Relaxed crystal structures

Co3Au (Pmmn), relaxed in r2SCAN:
{"group": "Pmmn", "origin": 2, "cell": {"a": 4.187, "b": 5.225, "c": 4.588}, "sites": [["Co", "2a", 0.25, 0.25, 0.2012], ["Co", "4e", 0.25, 0.5055, 0.6497], ["Au", "2b", 0.25, 0.75, 0.1517]]}

Co3Au (P63/mmc), relaxed in r2SCAN:
{"group": "P6_3/mmc", "cell": {"a": 5.261, "c": 4.196}, "sites": [["Co", "6h", 0.8452, 0.6904, 0.25], ["Au", "2c", "1/3", "2/3", 0.25]]}

Co3Au (P-3), relaxed in r2SCAN:
{"group": "P-3", "cell": {"a": 4.967, "c": 28.292}, "sites": [["Co", "1a", 0, 0, 0], ["Co", "3e", 0.5, 0, 0], ["Co", "2d", "1/3", "2/3", 0.0718], ["Co", "6g", 0.8334, 0.1665, 0.0717], ["Co", "2d", "2/3", "1/3", 0.143], ["Co", "6g", 0.1665, 0.8334, 0.1434], ["Co", "2c", 0, 0, 0.2159], ["Co", "6g", 0.5009, 0.0019, 0.2153], ["Co", "2d", "1/3", "2/3", 0.2827], ["Co", "6g", 0.8323, 0.1673, 0.2863], ["Au", "2d", "1/3", "2/3", 0.3727], ["Au", "2d", "2/3", "1/3", 0.3676], ["Au", "2c", 0, 0, 0.3674], ["Au", "6g", 0.3334, 0.0028, 0.4566]]}

Co3Au (P3), relaxed in r2SCAN:
{"group": "P3", "cell": {"a": 4.967, "c": 47.447}, "sites": [["Co", "1a", 0, 0, 0], ["Co", "3d", 0.5, 0, 0], ["Co", "1b", "1/3", "2/3", 0.0428], ["Co", "3d", 0.8333, 0.1667, 0.0428], ["Co", "1c", "2/3", "1/3", 0.0855], ["Co", "3d", 0.1666, 0.8334, 0.0855], ["Co", "1a", 0, 0, 0.1283], ["Co", "3d", 0.5, 0, 0.1283], ["Co", "1b", "1/3", "2/3", 0.171], ["Co", "3d", 0.8333, 0.1667, 0.1711], ["Co", "1c", "2/3", "1/3", 0.2139], ["Co", "3d", 0.1667, 0.8332, 0.2137], ["Co", "1a", 0, 0, 0.2564], ["Co", "3d", 0.4992, -0.0013, 0.2569], ["Co", "1b", "1/3", "2/3", 0.2989], ["Co", "3d", 0.8318, 0.1673, 0.2982], ["Au", "1a", 0, 0, 0.3447], ["Au", "1c", "2/3", "1/3", 0.3449], ["Au", "3d", 0.3332, -0.0038, 0.3936], ["Au", "3d", 0.6652, -0.0013, 0.4453], ["Au", "1a", 0, 0, 0.4965], ["Au", "1b", "1/3", "2/3", 0.497], ["Au", "1c", "2/3", "1/3", 0.4965], ["Au", "3d", 0.3335, 0.0007, 0.548], ["Au", "3d", 0.6665, -0.0031, 0.5995], ["Au", "1a", 0, 0, 0.6527], ["Au", "1b", "1/3", "2/3", 0.6526], ["Au", "1c", "2/3", "1/3", 0.6495], ["Co", "1c", "2/3", "1/3", 0.7032], ["Co", "3d", 0.1677, 0.8327, 0.7011], ["Co", "1a", 0, 0, 0.743], ["Co", "3d", 0.4991, -0.002, 0.7433], ["Co", "1b", "1/3", "2/3", 0.7864], ["Co", "3d", 0.8335, 0.1666, 0.7862], ["Co", "1c", "2/3", "1/3", 0.8289], ["Co", "3d", 0.1665, 0.8335, 0.829], ["Co", "1a", 0, 0, 0.8717], ["Co", "3d", 0.5, 0, 0.8717], ["Co", "1b", "1/3", "2/3", 0.9145], ["Co", "3d", 0.8333, 0.1667, 0.9145], ["Co", "1c", "2/3", "1/3", 0.9572], ["Co", "3d", 0.1667, 0.8333, 0.9572]]}

Co3Au (Pbcm), relaxed in r2SCAN:
{"group": "Pbcm", "cell": {"a": 57.814, "b": 4.27, "c": 4.022}, "sites": [["Co", "4d", 0.0107, 0.0824, 0.25], ["Co", "4d", 0.0321, 0.5823, 0.25], ["Co", "4d", 0.0535, 0.0823, 0.25], ["Co", "4d", 0.0749, 0.5822, 0.25], ["Co", "4d", 0.0963, 0.0822, 0.25], ["Co", "4d", 0.1177, 0.5821, 0.25], ["Co", "4d", 0.1391, 0.0822, 0.25], ["Co", "4d", 0.1606, 0.5821, 0.25], ["Co", "4d", 0.1819, 0.082, 0.25], ["Co", "4d", 0.2034, 0.5819, 0.25], ["Co", "4d", 0.2247, 0.0815, 0.25], ["Co", "4d", 0.2463, 0.5804, 0.25], ["Co", "4d", 0.2676, 0.0778, 0.25], ["Co", "4d", 0.2898, 0.5722, 0.25], ["Co", "4d", 0.3095, 0.0697, 0.25], ["Au", "4d", 0.3399, 0.5164, 0.25], ["Au", "4d", 0.3759, 0.0029, 0.25], ["Au", "4d", 0.4114, 0.5001, 0.25], ["Au", "4d", 0.4468, -0.0004, 0.25], ["Au", "4d", 0.4823, 0.4996, 0.25]]}

Co3Au (Pccm), relaxed in r2SCAN:
{"group": "Pccm", "cell": {"a": 3.995, "b": 50.728, "c": 3.993}, "sites": [["Co", "4q", 0.2493, 0.1775, 0], ["Co", "4q", 0.2479, 0.2321, 0], ["Co", "4q", 0.25, 0.1229, 0], ["Co", "4q", 0.2415, 0.2871, 0], ["Co", "4q", 0.2499, 0.0683, 0], ["Co", "4q", 0.25, 0.0137, 0], ["Co", "4q", 0.25, 0.959, 0], ["Co", "4q", 0.268, 0.6871, 0], ["Co", "4q", 0.2501, 0.9044, 0], ["Co", "4q", 0.253, 0.7406, 0], ["Co", "4q", 0.2515, 0.7952, 0], ["Co", "4q", 0.2501, 0.8498, 0], ["Au", "4q", 0.2471, 0.3493, 0], ["Au", "4q", 0.2497, 0.4356, 0], ["Au", "4q", 0.2501, 0.5214, 0], ["Au", "4q", 0.2507, 0.6073, 0]]}
